Relaxed structures: amorphous SiO2/HfO2 with an oxide layer of 75% Sc and 25% Ca

Each slab has the added oxide between SiO2 below and HfO2 above. Learned potentials melted, quenched and relaxed it. DFT then relaxed only its middle, for up to 12 steps.

A slab (Ca2Hf24O107Sc6Si24), relaxed in r2SCAN:
163
Lattice="10.5 0 0 0 10.5 0 0 0 30" pbc="T T F"
O 4.485 0.013 5.433
O 4.401 7.62 5.496
O 4.502 2.638 5.979
Si 3.951 9.093 6.032
O 2.312 8.982 6.073
O 3.802 5.15 6.175
Si 5.057 1.201 6.43
O 6.688 1.162 6.595
O 2.048 3.235 6.807
Si 3.596 3.694 6.824
Si 4.222 6.594 6.776
O 0.42 6.954 7.21
Si 1.615 8.083 7.282
O 10.227 4.294 7.433
O 8.996 0.065 7.482
O 5.656 6.439 7.519
O 4.698 9.013 7.496
O 8.428 6.353 7.708
O 2.917 7.122 7.691
Si 7.608 0.792 7.911
O 4.47 0.941 7.947
Si 0.862 3.185 7.907
Si 9.959 5.845 7.949
O 0.477 1.61 8.09
O 0.916 9.347 8.083
Si 10.395 0.1 8.344
O 4.059 3.789 8.371
Si 6.963 6.134 8.411
Si 5.059 10.08 8.643
O 6.933 4.547 8.701
O 8.03 2.126 8.782
O 6.671 10.283 8.81
O 1.39 3.783 9.334
O 10.268 5.819 9.49
Si 7.486 3.407 9.689
Si 3.045 3.903 9.697
O 10.225 0.15 9.94
O 6.912 6.91 9.875
O 4.497 9.637 10.076
O 3.204 5.352 10.394
O 6.185 2.908 10.602
O 8.684 3.819 10.62
O 0.792 7.901 10.606
Ca 10.119 2.303 10.872
Si 10.484 6.562 10.875
O 3.227 2.891 10.963
O 7.749 9.038 11.118
O 2.566 0.318 11.271
O 7.911 1.178 11.348
Si 7.594 7.427 11.26
Sc 0.924 9.668 11.315
O 9.039 6.779 11.548
Si 4.058 10.339 11.474
O 0.914 5.588 11.805
Si 2.524 5.694 11.828
Si 6.529 1.954 11.857
O 5.38 0.723 11.958
Si 8.264 10.253 12.024
O 3.055 7.134 12.205
O 9.826 10.21 12.404
Si 2.826 2.899 12.56
O 1.177 2.676 12.705
O 6.792 7.225 12.686
O 4.072 9.303 12.803
O 2.967 4.572 13.003
O 6.819 2.556 13.301
O 1.453 9.022 13.318
Si 2.854 8.258 13.352
O 3.623 1.937 13.496
O 7.601 10.338 13.506
O 9.841 4.07 14.052
Sc 5.573 10.202 14.056
Si 0.418 2.853 14.192
Si 7.368 7.5 14.215
O 8.918 7.918 14.29
Sc 9.868 9.738 14.434
O 10.043 1.53 14.477
O 3.179 7.413 14.708
Sc 7.871 1.765 14.869
O 7.368 6.042 15.018
O 6.331 8.496 14.998
O 0.762 6.21 15.164
O 1.538 3.271 15.307
Hf 2.771 5.246 15.404
O 6.165 0.94 15.493
Hf 9.268 5.252 15.472
O 4.241 3.834 15.601
O 4.129 9.871 15.551
Ca 3.671 1.691 15.675
Sc 5.978 4.718 15.833
O 7.736 3.618 15.966
O 0.441 9.055 16.043
O 8.697 10.442 15.957
Si 0.631 7.465 16.236
O 4.386 6.077 16.447
Hf 3.923 8.234 16.578
Sc 6.729 9.85 16.8
O 9.746 6.906 16.944
O 9.811 4.22 17.104
O 2.008 7.319 17.124
O 2.238 4.786 17.293
Hf 9.796 0.008 17.745
O 0.866 1.319 17.712
O 5.579 8.194 17.719
O 8.262 1.472 17.837
O 6.045 4.297 17.803
O 3.211 2.432 17.935
Hf 0.936 3.36 17.942
O 8.214 9.161 18.132
Hf 7.983 3.332 18.164
Hf 4.076 4.403 18.198
O 3.054 9.364 18.184
O 5.848 0.315 18.268
Hf 9.146 7.54 18.799
Hf 2.754 0.75 18.919
O 0.422 9.048 18.912
O 7.519 6.463 19.096
Hf 2.053 7.753 19.186
O 3.864 6.285 19.274
O 9.722 3.259 19.369
O 0.368 6.57 19.604
Hf 5.8 7.364 19.552
Hf 7.13 0.489 19.685
O 6.91 2.59 19.809
O 1.653 3.974 19.798
O 9.196 0.302 19.867
O 4.37 3.736 20.082
O 1.368 1.234 20.36
O 6.625 9.015 20.447
O 3.949 0.977 20.463
O 3.059 8.458 20.749
O 9.205 8.137 20.781
Hf 0.214 2.94 21.067
Hf 2.948 4.643 21.317
Hf 5.644 2.886 21.471
O 6.131 6.771 21.539
Hf 10.233 10.004 21.464
Hf 10.4 6.533 21.62
O 6.439 0.894 21.689
O 1.894 6.264 21.834
Hf 2.798 1.173 22.069
O 9.988 4.598 22.115
O 9.946 1.43 22.212
O 2.046 3.102 22.241
Hf 7.66 8.217 22.151
O 4.679 4.725 22.343
O 7.467 3.305 22.407
O 1.512 10.228 22.373
O 0.426 8.139 22.621
Hf 2.517 8.297 22.624
O 8.602 9.896 22.768
O 4.514 1.916 22.893
O 8.723 6.638 22.857
Hf 8.236 1.554 23.327
O 3.634 10.03 23.325
Hf 5.554 10.481 23.306
Hf 5.321 6.439 23.366
Hf 8.36 4.681 23.542
O 6.119 8.509 23.477
O 3.567 7.17 23.868
O 6.706 5.44 24.34
O 8.958 3.026 24.446
O 6.794 0.862 24.497

A slab (Ca2Hf24O107Sc6Si24), relaxed in r2SCAN:
163
Lattice="10.5 0 0 0 10.5 0 0 0 29" pbc="T T F"
O 0.985 2.749 5.337
O 1.237 5.369 5.463
O 4.037 5.784 5.534
O 2.121 0.061 5.71
O 10.129 0.573 5.711
O 2.299 7.861 5.688
O 9.185 4.072 5.919
Si 1.067 1.28 6.046
Si 0.334 4.105 6.034
O 6.572 4.59 6.022
Si 2.515 6.272 6.011
O 8.583 8.67 6.016
O 7.373 2.01 6.098
O 6.233 7.219 6.082
Si 5.492 5.781 6.348
Si 7.741 3.559 6.55
Si 1.964 9.177 6.585
Si 9.562 9.841 6.624
O 6.373 9.893 6.555
Si 7.108 8.425 6.715
Si 7.122 0.737 7.114
O 0.416 9.106 7.136
O 8.574 0.166 7.641
O 1.441 1.63 7.614
O 0.587 4.054 7.634
O 2.531 6.176 7.629
O 5.068 5.57 7.909
O 2.905 9.26 7.912
O 7.752 3.458 8.206
O 3.155 3.699 8.179
O 7.347 8.009 8.274
O 6.284 1.317 8.37
Si 1.657 3.068 8.351
Si 3.575 5.255 8.463
Si 7.029 2.529 9.337
Si 2.864 9.338 9.517
Si 7.883 7.653 9.745
O 1.22 2.797 9.84
O 3.052 5.396 9.995
O 4.094 8.384 10.02
O 3.13 0.326 10.053
O 7.809 6.039 10.052
O 9.364 8.184 10.062
O 1.434 8.826 10.072
O 6.31 3.75 10.242
O 8.036 1.804 10.37
O 5.286 6.191 10.732
O 0.681 6.414 10.733
O 6.767 8.374 10.681
Si 0.282 7.996 10.829
Si 6.646 5.231 10.858
Si 5.273 7.827 10.931
Si 2.001 5.608 11.201
Si 1.137 2.749 11.422
Si 3.387 0.732 11.626
O 4.801 1.33 11.899
Si 8.677 1.696 11.884
O 10.114 2.563 11.904
O 1.513 4.238 11.919
O 2.097 1.652 12.06
O 9.08 0.185 12.253
O 2.755 6.373 12.402
O 0.213 8.346 12.423
O 6.746 5.361 12.481
O 5.066 8.036 12.528
O 3.102 9.826 12.477
O 7.872 2.471 13.02
Sc 4.6 5.538 13.005
Si 4.122 9.044 13.446
O 4.067 3.7 13.617
Ca 5.805 1.962 13.749
Sc 1.402 7.327 13.855
Hf 9.693 9.664 13.869
Ca 9.779 3.645 14.035
Sc 7.253 6.724 14.235
O 8.271 8.416 14.193
O 5.043 10.07 14.271
O 3.322 7.98 14.374
O 5.372 6.2 14.629
O 0.481 5.849 14.688
O 8.168 5.12 14.928
O 9.894 0.877 15.043
Si 3.19 3.646 14.989
O 0.748 8.87 14.998
O 1.582 3.304 15.116
O 3.152 5.222 15.497
O 6.551 1.244 15.873
O 3.946 2.647 16.035
Hf 4.182 6.994 16.131
O 6.095 8.062 16.165
Hf 5.496 10.029 16.251
Hf 1.15 5.032 16.407
O 9.762 3.825 16.458
Si 8.335 4.746 16.497
O 3.698 9.096 16.651
Sc 1.663 8.996 16.822
Hf 10.312 1.396 16.856
O 2.156 6.958 16.95
O 7.18 3.792 17.07
O 8.153 6.135 17.35
O 1.752 1.17 17.636
O 10.244 10.043 17.63
Hf 6.703 2.013 17.684
O 5.142 6.2 17.719
O 4.86 0.86 17.776
Hf 3.35 2.445 17.95
O 6.902 9.861 17.88
O 8.646 1.544 17.958
O 2.385 4.152 17.957
O 0.17 5.754 18.017
Hf 6.713 7.718 18.131
O 5.122 3.269 18.784
O 1.808 8.659 18.874
Hf 1.73 6.659 19.056
O 8.474 8.246 19.082
O 5.229 8.45 19.242
Hf 8.744 10.284 19.202
Sc 9.011 6.24 19.26
Hf 5.147 5.16 19.445
Sc 1.6 0.019 19.544
Hf 5.228 10.338 19.539
O 6.889 6.155 19.797
O 3.436 0.936 19.887
O 6.946 0.906 19.873
O 10.354 0.785 19.989
O 3.472 6.127 19.951
O 0.109 6.812 20.151
O 1.706 4.996 21.63
O 5.216 5.001 21.626
O 8.713 5.001 21.633
O 1.708 10.245 21.629
O 5.217 10.248 21.626
O 8.719 10.247 21.622
O 1.711 2.269 21.828
O 5.214 2.272 21.819
O 8.712 2.275 21.82
O 1.721 7.521 21.825
O 5.22 7.524 21.817
O 8.723 7.522 21.825
Hf 3.464 1.157 22.114
Hf 6.965 1.157 22.108
Hf 10.46 1.154 22.112
Hf 3.47 6.408 22.112
Hf 6.97 6.408 22.113
Hf 10.47 6.405 22.119
Hf 1.712 3.74 23.214
Hf 5.215 3.742 23.208
Hf 8.712 3.741 23.214
Hf 1.721 8.99 23.214
Hf 5.223 8.99 23.209
Hf 8.723 8.993 23.209
O 3.466 2.592 23.639
O 6.962 2.591 23.636
O 10.458 2.588 23.64
O 3.462 5.032 23.58
O 6.961 5.033 23.586
O 10.464 5.029 23.591
O 3.476 7.84 23.64
O 6.97 7.841 23.638
O 10.475 7.837 23.646
O 3.467 10.281 23.582
O 6.974 10.281 23.577
O 10.464 10.279 23.583

A slab (Ca2Hf24O107Sc6Si24), relaxed in r2SCAN:
163
Lattice="10.5 0 0 0 10.5 0 0 0 29" pbc="T T F"
O 5.09 1.649 5.442
O 3.092 10.142 5.424
O 2.459 2.173 5.457
O 7.808 2.2 5.707
O 2.63 7.328 5.731
Si 3.602 1.123 5.927
O 10.441 2.784 6.022
O 6.095 4.151 5.968
O 2.141 4.635 6.115
O 9.418 0.23 6.185
Si 6.279 2.517 6.159
O 0.182 6.115 6.177
Si 3.26 8.761 6.275
Si 1.507 3.139 6.354
Si 9.194 1.832 6.483
Si 1.749 6.162 6.507
O 4.846 8.746 6.498
O 8.343 5.433 6.614
O 9.32 8.074 6.742
O 6.265 6.781 6.914
Si 6.777 5.261 6.959
O 7.219 9.412 7.037
Si 9.443 6.507 7.113
Si 8.832 9.543 7.138
Si 6.088 8.315 7.404
O 3.617 1.126 7.558
O 6.202 2.205 7.758
O 2.619 8.9 7.752
O 1.699 2.822 7.949
O 8.988 1.961 8.108
O 1.749 6.509 8.115
O 6.53 4.688 8.459
Si 3.077 2.262 8.585
O 9.324 9.931 8.636
O 4.138 3.494 8.685
O 9.465 6.393 8.745
Si 5.746 3.326 8.836
Si 2.61 7.685 8.827
O 5.972 8.357 9.037
O 3.969 6.852 9.141
Si 9.115 0.886 9.362
Ca 2.251 4.756 9.796
O 8.722 4.023 9.932
O 2.686 1.996 10.125
Si 9.453 5.489 10.144
Si 5.209 7.409 10.105
O 2.115 8.294 10.249
O 7.911 1.438 10.304
O 6.127 3.102 10.384
O 10.317 0.741 10.462
O 0.436 5.292 10.65
O 5.971 6.211 10.762
Si 7.924 3 10.943
O 4.595 8.518 11.115
O 8.56 6.259 11.289
O 3.479 5.413 11.361
Si 3.066 8.87 11.483
Si 2.651 1.538 11.736
O 2.907 10.453 11.665
Sc 5.28 4.762 11.915
Si 10.13 1.181 12.02
O 9.272 2.572 12.08
O 7.363 4.012 12.155
O 1.143 1.754 12.374
O 3.665 2.42 12.585
Si 7.954 5.5 12.582
O 2.785 8.128 12.883
Sc 2.654 6.037 13.022
O 9.609 0.172 13.173
O 1.749 4.408 13.402
O 6.673 5.934 13.429
O 9.265 5.299 13.545
O 4.321 5.107 13.693
Sc 0.133 3.428 13.803
O 7.327 0.804 14.47
Hf 3.362 3.406 14.456
Si 8.905 0.578 14.678
Sc 3.754 8.503 14.758
O 5.352 2.97 14.888
O 9.66 1.99 15.035
O 1.72 2.59 15.127
Si 9.459 5.824 15.11
O 10.279 7.238 15.102
O 2.358 6.743 15.233
Hf 5.717 5.376 15.335
O 4.531 10.203 15.316
O 4.995 7.121 15.452
O 1.891 9.204 15.47
O 10.271 4.532 15.595
Hf 5.776 1.186 15.691
Si 1.181 7.787 15.722
O 8.019 6.029 15.806
O 9.083 10.036 15.919
O 3.777 4.62 16.133
Sc 0.344 2.759 16.585
O 4.488 1.649 17.312
O 6.282 4.974 17.346
O 1.232 7.557 17.346
O 6.917 0.79 17.363
Hf 2.893 6.041 17.367
Ca 3.056 10.171 17.363
O 1.658 1.421 17.595
O 1.494 4.399 17.583
O 6.719 8.214 17.612
Hf 8.171 9.695 17.734
Hf 7.776 6.387 17.862
O 3.921 7.613 18.082
Sc 3.115 2.991 18.16
O 9.188 7.869 18.151
O 9.961 2.673 18.439
O 3.818 4.938 18.735
O 9.136 5.293 18.712
O 9.72 10.155 18.904
Hf 5.713 1.168 19.087
O 4.481 10.056 19.107
Hf 0.519 1.134 19.215
Hf 0.314 4.492 19.224
Hf 0.41 8.189 19.155
Hf 5.429 8.328 19.175
Hf 5.668 4.392 19.258
O 4.456 2.712 19.573
O 6.603 6.348 19.615
O 1.334 6.358 19.61
O 1.637 9.773 19.558
O 6.988 9.871 19.636
O 6.946 2.839 19.654
O 1.674 2.869 19.754
O 0.447 1.1 21.308
O 5.696 1.095 21.32
O 0.442 4.596 21.308
O 5.692 4.59 21.322
O 0.444 8.097 21.31
O 5.693 8.086 21.321
O 2.976 1.095 21.504
O 8.225 1.093 21.513
O 2.972 4.599 21.506
O 8.219 4.59 21.521
O 2.974 8.097 21.506
O 8.222 8.092 21.516
Hf 1.858 2.846 21.787
Hf 7.108 2.84 21.808
Hf 1.857 6.347 21.79
Hf 7.108 6.341 21.808
Hf 1.859 9.847 21.79
Hf 7.111 9.842 21.803
Hf 4.442 1.093 22.9
Hf 9.7 1.094 22.899
Hf 4.441 4.594 22.902
Hf 9.699 4.591 22.9
Hf 4.441 8.093 22.902
Hf 9.698 8.093 22.9
O 0.495 2.846 23.265
O 3.295 2.845 23.317
O 5.738 2.84 23.28
O 8.552 2.84 23.333
O 0.494 6.344 23.266
O 3.295 6.347 23.321
O 5.738 6.339 23.28
O 8.553 6.344 23.33
O 0.493 9.848 23.265
O 3.294 9.845 23.324
O 5.737 9.843 23.271
O 8.552 9.844 23.33

A slab (Ca2Hf24O107Sc6Si24), relaxed in r2SCAN:
163
Lattice="10.5 0 0 0 10.5 0 0 0 29" pbc="T T F"
O 4.387 8.602 5.456
O 2.157 7.042 5.596
O 7.006 9.18 5.621
O 1.742 9.541 5.674
O 4.971 0.527 5.866
O 9.665 8.575 5.883
Si 2.89 8.423 6.031
Si 5.517 9.542 6.173
O 5.868 2.868 6.31
O 2.182 4.626 6.335
O 10.315 5.756 6.276
O 10.125 0.453 6.404
O 7.888 6.806 6.38
O 8.047 4.34 6.48
Si 8.16 8.385 6.455
Si 0.329 9.527 6.493
O 3.144 2.26 6.619
Si 1.388 6 6.573
Si 4.702 1.822 6.777
O 0.4 2.81 6.794
Si 8.85 5.644 6.944
Si 1.938 3.24 7.098
Si 7.188 3.207 7.202
Si 9.874 1.693 7.375
O 8.286 2.009 7.358
O 3.113 8.473 7.648
O 5.635 9.435 7.786
O 8.072 8.752 8.049
O 0.643 9.047 8.031
O 1.496 6.551 8.105
O 4.987 1.571 8.37
O 8.966 5.626 8.568
Si 1.843 8.073 8.572
O 1.97 3.516 8.683
O 6.578 3.609 8.672
O 10.328 1.296 8.86
Si 6.776 9.222 8.913
O 7.819 0.021 9.521
Si 8.361 6.882 9.588
O 6.879 7.592 9.604
Si 4.73 0.694 9.686
O 3.145 0.648 9.928
Si 9.293 0.555 9.978
O 5.566 9.898 10.103
Sc 2.747 2.732 10.217
Si 6.061 3.395 10.211
O 2.049 8.202 10.16
O 4.995 4.607 10.382
O 5.13 2.038 10.671
O 10.192 9.919 10.672
O 9.196 7.141 10.856
O 9.085 1.768 11.046
Sc 1.563 10.456 11.224
O 7.181 3.418 11.36
O 1.486 1.936 11.478
O 3.858 6.695 11.52
O 2.752 4.222 11.6
Si 2.763 7.873 11.639
Si 4.097 5.107 11.655
O 3.265 9.327 12.037
Si 8.143 2.378 12.193
O 1.542 7.412 12.613
Ca 4.852 0.338 12.686
Ca 9.636 8.637 12.673
O 7.3 1.109 12.855
Sc 1.249 3.313 12.931
O 4.885 4.71 13.011
O 0.754 10.21 13.038
O 0.535 5.064 13.194
O 8.936 3.128 13.366
Si 1.082 6.415 13.843
O 4.989 2.212 14.081
Si 4.395 3.669 14.17
Si 1.28 0.5 14.332
O 2.861 0.778 14.256
O 2.751 3.654 14.308
Si 7.431 0.445 14.387
O 0.499 1.977 14.437
O 10.287 7.171 14.525
O 8.586 9.826 14.489
O 5.932 10.366 14.653
O 2.215 6.231 14.993
Hf 9.417 3.062 15.369
O 7.955 1.543 15.493
O 8.175 5.073 15.519
Sc 4.377 0.756 15.644
O 4.684 4.396 15.595
O 0.856 10.09 15.631
O 5.488 7.071 15.722
O 3.506 9.165 15.716
O 0.319 4.531 16.055
Hf 2.402 4.546 16.138
Hf 9.566 6.382 16.25
Hf 6.342 5.308 16.353
Si 4.588 8.176 16.426
Sc 9.244 10.338 16.557
O 8.456 7.993 16.807
O 2.379 2.613 16.928
O 10.001 1.875 16.956
Hf 1.777 8.95 17.071
O 5.021 1.837 17.199
O 0.624 7.275 17.32
O 7.041 3.661 17.409
O 5.458 9.197 17.383
O 3.485 7.511 17.502
O 3.712 4.791 17.901
O 2.793 0.059 17.951
O 0.288 10.043 18
O 7.809 10.359 18.007
Hf 1.119 1.439 18.061
O 6.668 6.222 18.12
O 9.339 5.513 18.338
Hf 7.34 8.401 18.421
Sc 6.88 1.692 18.46
Hf 3.942 2.85 18.533
Hf 7.627 4.533 19.101
Hf 4.255 9.756 19.134
Hf 0.171 6.716 19.221
Hf 3.453 6.399 19.251
O 1.75 5.545 19.379
O 5.362 0.716 19.46
O 2.122 2.433 19.488
O 8.534 2.828 19.456
O 5.646 3.316 19.517
O 2.133 8.075 19.504
O 8.952 7.926 19.555
O 5.321 8.045 19.591
O 0.215 4.343 21.187
O 3.716 4.344 21.189
O 7.218 4.341 21.188
O 0.224 9.595 21.183
O 3.723 9.589 21.184
O 7.217 9.593 21.186
O 0.216 1.818 21.381
O 3.719 1.816 21.375
O 7.214 1.815 21.379
O 0.213 7.067 21.382
O 3.717 7.065 21.385
O 7.221 7.063 21.376
Hf 1.967 2.933 21.667
Hf 5.466 2.935 21.669
Hf 8.965 2.933 21.67
Hf 1.966 8.181 21.667
Hf 5.47 8.181 21.668
Hf 8.966 8.183 21.667
Hf 0.218 0.346 22.768
Hf 3.719 0.345 22.766
Hf 7.216 0.348 22.77
Hf 0.212 5.595 22.773
Hf 3.714 5.595 22.774
Hf 7.217 5.597 22.771
O 1.964 4.299 23.143
O 5.463 4.303 23.144
O 8.964 4.303 23.143
O 1.971 9.55 23.138
O 5.47 9.553 23.141
O 8.971 9.556 23.135
O 1.971 1.491 23.191
O 5.464 1.496 23.197
O 8.965 1.496 23.197
O 1.96 6.742 23.197
O 5.469 6.744 23.195
O 8.963 6.747 23.202

A slab (Ca2Hf24O107Sc6Si24), relaxed in r2SCAN:
163
Lattice="10.5 0 0 0 10.5 0 0 0 29" pbc="T T F"
O 1.002 2.716 5.431
O 2.104 0.169 5.494
O 9.487 4.816 5.548
O 2.278 7.878 5.452
O 1.642 5.239 5.56
O 3.65 2.209 5.696
O 10.461 9.365 5.755
Si 2.14 1.703 6.046
Si 0.465 4.179 5.973
Si 1.547 9.244 6.035
O 4.192 6.049 6.138
O 9.032 7.354 6.139
O 7.857 9.764 6.101
O 6.905 5.936 6.196
Si 2.596 6.413 6.158
O 5.622 3.816 6.295
Si 8.516 5.862 6.409
O 6.033 1.217 6.468
Si 4.952 2.414 6.644
Si 9.152 8.893 6.567
Si 5.515 5.344 6.811
Si 6.982 0.121 7.17
O 0.287 3.91 7.563
O 1.738 9.137 7.638
O 2.01 1.713 7.682
O 2.138 6.531 7.713
O 8.753 5.523 7.973
O 6.092 9.52 8
O 8.085 0.843 8.153
O 4.447 2.524 8.194
O 9.304 9.105 8.202
O 5.449 5.414 8.447
Si 2.284 7.912 8.535
O 3.814 0.083 8.562
Si 3.244 1.565 8.724
Si 9.769 4.477 8.663
O 3.886 8.082 8.784
Si 4.805 9.402 8.971
Si 8.962 10.359 9.165
O 8.769 3.343 9.334
O 0.197 5.205 9.746
O 10.218 0.592 9.918
O 1.357 7.638 9.872
Si 5.61 5.239 10.043
O 2.949 2.099 10.188
O 6.133 3.705 10.154
O 8.075 9.667 10.343
O 5.405 9.812 10.431
Si 7.584 3.067 10.459
O 4.076 5.416 10.626
O 7.147 1.5 10.724
Si 0.561 6.449 10.697
O 6.605 6.156 10.9
Si 6.808 10.421 11.038
Si 0.286 0.759 11.449
O 9.772 6.769 11.616
O 1.541 10.182 11.589
Si 2.661 2.354 11.732
O 1.039 2.191 11.836
O 8.182 3.772 11.784
O 1.641 5.848 11.793
Si 3.181 5.338 11.947
Sc 7.985 6.003 12.333
O 3.12 3.751 12.37
O 9.615 0.718 12.538
O 3.494 1.15 12.538
O 6.808 10.085 12.594
Si 2.694 10.209 12.737
O 3.697 8.936 12.852
O 3.723 6.224 13.168
Sc 8.726 9.421 13.335
Sc 8.923 2.787 13.435
O 7.901 7.572 13.692
O 0.12 8.639 13.668
Ca 0.036 6.417 13.94
Ca 5.555 0.75 14.015
O 8.761 4.882 13.97
Si 3.763 7.654 13.955
O 7.417 1.875 14.115
O 2.048 10.387 14.204
Si 1.214 9.091 14.747
O 5.088 7.602 14.814
O 2.318 7.825 14.773
O 8.239 9.898 15.149
Sc 6.856 8.402 15.377
O 9.541 2.781 15.455
O 5.686 9.997 15.882
Sc 8.134 1.365 15.965
Sc 8.595 4.53 15.976
O 10.101 6.232 16.098
O 0.517 9.534 16.089
O 6.989 3.051 16.447
O 7.26 5.258 17.606
O 6.987 8.086 17.551
O 9.667 1.124 17.68
O 4.491 1.195 17.701
O 4.614 4.599 17.737
O 7.038 0.904 17.816
O 1.712 1.15 17.81
O 9.667 4.372 17.796
O 1.697 4.484 17.753
O 4.406 8.023 17.759
Hf 5.685 2.815 17.937
Hf 0.451 6.156 17.861
Hf 5.52 9.875 17.882
O 1.415 8.006 17.95
Hf 0.54 9.973 17.985
Hf 5.558 6.364 18.121
Hf 0.388 2.777 18.171
O 9.383 6.525 19.145
O 9.372 9.618 19.142
Hf 8.331 1.001 19.299
Hf 3.101 1.133 19.308
Hf 3.064 4.57 19.303
Hf 8.269 4.636 19.262
Hf 2.96 8.05 19.293
Hf 8.082 8.084 19.315
O 4.09 9.848 19.414
O 9.415 2.758 19.604
O 4.159 2.86 19.566
O 6.896 2.966 19.585
O 4.151 6.316 19.589
O 6.838 9.767 19.739
O 1.614 2.841 19.778
O 1.646 6.227 19.759
O 6.823 6.381 19.785
O 1.621 9.869 19.756
O 2.76 1.087 21.415
O 8.007 1.083 21.402
O 2.764 4.585 21.421
O 8.01 4.59 21.405
O 2.76 8.08 21.414
O 8.009 8.082 21.409
O 0.236 1.086 21.604
O 5.481 1.076 21.603
O 0.237 4.582 21.608
O 5.486 4.579 21.611
O 0.235 8.084 21.602
O 5.484 8.076 21.609
Hf 1.354 2.834 21.903
Hf 6.597 2.828 21.886
Hf 1.355 6.333 21.899
Hf 6.603 6.329 21.897
Hf 1.352 9.833 21.894
Hf 6.598 9.829 21.892
Hf 4.016 1.075 22.999
Hf 9.263 1.083 22.988
Hf 4.019 4.576 23.005
Hf 9.264 4.582 22.991
Hf 4.016 8.075 23
Hf 9.267 8.083 22.991
O 2.724 2.828 23.378
O 5.168 2.822 23.422
O 7.972 2.835 23.354
O 10.412 2.832 23.424
O 2.724 6.335 23.376
O 5.168 6.325 23.427
O 7.974 6.334 23.37
O 10.414 6.335 23.418
O 2.725 9.832 23.366
O 5.167 9.825 23.424
O 7.972 9.839 23.36
O 10.413 9.833 23.417

A slab (Ca2Hf24O107Sc6Si24), relaxed in r2SCAN:
163
Lattice="10.5 0 0 0 10.5 0 0 0 29" pbc="T T F"
O 3.56 4.599 5.322
O 1.228 3.155 5.525
O 5.62 2.829 5.648
O 6.222 5.467 5.576
O 1.014 5.761 5.675
O 0.452 0.403 5.92
O 6.392 0.08 6.033
Si 5.069 4.354 5.969
Si 2.032 4.522 5.974
O 8.871 6.285 5.99
O 6.923 8.059 6.098
O 0.21 8.219 6.18
Si 7.275 6.494 6.331
Si 0.953 1.858 6.486
Si 10.4 6.647 6.476
Si 6.131 1.59 6.6
Si 7.186 9.444 6.912
Si 10.399 9.663 6.852
O 8.786 9.761 7.023
O 2.431 1.623 7.095
O 7.603 1.926 7.16
O 10.278 2.245 7.54
O 4.848 4.446 7.575
O 2.263 4.556 7.586
O 5.017 1.381 7.754
O 8.531 4.134 7.915
O 7.056 6.276 7.923
Si 8.781 2.547 8.047
O 0.083 6.417 8.086
Si 3.51 1.493 8.288
O 0.661 9.747 8.298
O 6.623 9.384 8.447
Si 3.548 4.322 8.545
Si 7.683 5.137 8.854
O 3.064 0.186 9.097
O 3.448 2.837 9.192
O 2.605 8.087 9.206
O 3.566 5.705 9.319
Si 1.909 9.563 9.393
O 8.562 2.012 9.551
Si 10.172 6.396 9.673
O 8.639 5.956 9.835
O 6.783 4.331 9.963
Si 6.207 9.018 9.97
Si 3.594 7.119 10.056
O 5.088 7.817 10.113
O 0.511 5.272 10.437
O 10.18 7.889 10.351
Ca 6.393 1.792 10.534
O 7.636 8.62 10.644
O 9.697 10.482 10.584
O 5.607 10.266 10.762
Si 9.428 1.566 10.936
O 0.131 2.656 11.023
Si 9.161 8.98 11.027
O 1.71 9.735 10.959
O 4.821 5.04 11.287
Si 0.755 4.112 11.595
O 2.392 4.127 11.584
Si 6.324 4.643 11.565
O 3.125 6.812 11.613
O 8.251 1.555 12.014
Si 3.457 5.22 12.15
O 6.3 3.193 12.246
O 7.099 5.719 12.485
Ca 4.344 9.25 12.483
O 9.277 9.027 12.65
Sc 0.921 9.724 12.748
O 0.213 4.473 13.024
O 0.403 0.931 13.461
O 6.072 8.347 13.614
O 3.808 4.972 13.655
O 2.561 9.497 13.662
O 6.219 0.543 13.827
Hf 7.365 2.327 13.841
Hf 7.58 9.556 13.905
Si 7.759 5.655 14.009
O 8.263 4.086 14.13
O 9.108 6.453 14.269
O 8.709 1.065 14.785
Si 10.346 1.267 14.945
Hf 10.228 4.808 15.032
O 5.968 2.851 15.124
O 6.659 5.939 15.226
Sc 4.902 4.665 15.263
O 3.258 1.357 15.372
O 0.249 2.789 15.411
Sc 5.12 1.022 15.634
O 1.662 7.888 15.641
Sc 5.516 7.911 15.628
Sc 2.393 9.769 15.636
O 1.563 5.239 15.698
O 7.415 9.136 15.733
O 3.986 6.542 15.783
O 0.556 0.289 16.049
O 4.364 9.516 16.046
Si 2.376 6.584 16.187
Sc 2.194 2.78 16.468
O 9.015 4.883 16.65
O 3.918 3.789 16.657
Hf 7.649 5.976 17.494
O 6.247 7.758 17.527
O 5.88 0.357 17.609
O 8.845 7.588 17.682
O 2.452 1.178 17.843
O 2.466 6.455 17.842
Hf 7.488 9.547 17.787
O 9.122 0.041 18.008
O 2.254 9.209 17.958
O 5.722 5.429 18.131
O 1.922 3.686 18.282
Hf 0.566 10.488 18.311
Hf 4.043 10.253 18.356
Hf 3.782 4.77 18.487
O 4.261 8.608 19.402
Hf 5.76 7.227 19.516
Hf 2.162 7.645 19.479
O 0.411 8.889 19.545
Hf 2.442 2.277 19.641
Hf 9.342 7.619 19.642
O 7.393 8.782 19.648
O 7.707 6.177 19.654
O 4.026 3.461 19.824
O 0.712 1.088 19.914
O 3.846 0.771 19.997
O 3.928 6.236 19.996
O 0.516 6.419 19.956
O 2.265 2.125 21.666
O 5.768 2.128 21.663
O 9.259 2.131 21.667
O 2.281 7.374 21.659
O 5.774 7.377 21.659
O 9.267 7.379 21.666
O 2.273 4.847 21.858
O 5.773 4.849 21.861
O 9.273 4.853 21.869
O 2.27 10.099 21.855
O 5.774 10.102 21.854
O 9.272 10.101 21.857
Hf 0.521 0.715 22.148
Hf 4.021 0.716 22.143
Hf 7.521 0.72 22.146
Hf 0.526 5.962 22.148
Hf 4.025 5.965 22.145
Hf 7.522 5.968 22.151
Hf 2.276 8.627 23.244
Hf 5.774 8.63 23.243
Hf 9.273 8.631 23.249
Hf 2.271 3.379 23.251
Hf 5.77 3.379 23.251
Hf 9.269 3.38 23.256
O 0.515 2.083 23.622
O 4.02 2.085 23.618
O 7.514 2.087 23.624
O 0.53 7.333 23.615
O 4.029 7.336 23.617
O 7.519 7.338 23.623
O 0.525 4.525 23.681
O 4.019 4.528 23.677
O 7.52 4.53 23.681
O 0.523 9.774 23.674
O 4.022 9.778 23.669
O 7.525 9.78 23.671
